Relaxed crystal structures

GdHfB4 (P6/mmm), relaxed in r2SCAN:
{"group": "P6/mmm", "cell": {"a": 3.198, "c": 7.494}, "sites": [["Gd", "1a", 0, 0, 0], ["Hf", "1b", 0, 0, 0.5], ["B", "4h", "1/3", "2/3", 0.2721]]}

GdScB4 (P6/mmm), relaxed in r2SCAN:
{"group": "P6/mmm", "cell": {"a": 3.208, "c": 7.545}, "sites": [["Gd", "1a", 0, 0, 0], ["Sc", "1b", 0, 0, 0.5], ["B", "4h", "1/3", "2/3", 0.2699]]}

GdWB4 (P6/mmm), relaxed in r2SCAN:
{"group": "P6/mmm", "cell": {"a": 3.118, "c": 7.235}, "sites": [["Gd", "1a", 0, 0, 0], ["W", "1b", 0, 0, 0.5], ["B", "4h", "1/3", "2/3", 0.2781]]}

GdTaB4 (Pbam), relaxed in r2SCAN:
{"group": "Pbam", "cell": {"a": 6.178, "b": 11.956, "c": 3.599}, "sites": [["Gd", "4g", 0.1256, 0.151, 0], ["Ta", "4g", 0.1334, 0.4134, 0], ["B", "4h", 0.0239, 0.6932, 0.5], ["B", "4h", 0.1159, 0.5478, 0.5], ["B", "4h", 0.133, 0.9685, 0.5], ["B", "4h", 0.2076, 0.812, 0.5]]}

GdTaB4 (P6/mmm), relaxed in r2SCAN:
{"group": "P6/mmm", "cell": {"a": 3.162, "c": 14.599}, "sites": [["Gd", "2e", 0, 0, 0.1393], ["Ta", "2e", 0, 0, 0.3912], ["B", "2c", "1/3", "2/3", 0], ["B", "4h", "1/3", "2/3", 0.2765], ["B", "2d", "1/3", "2/3", 0.5]]}
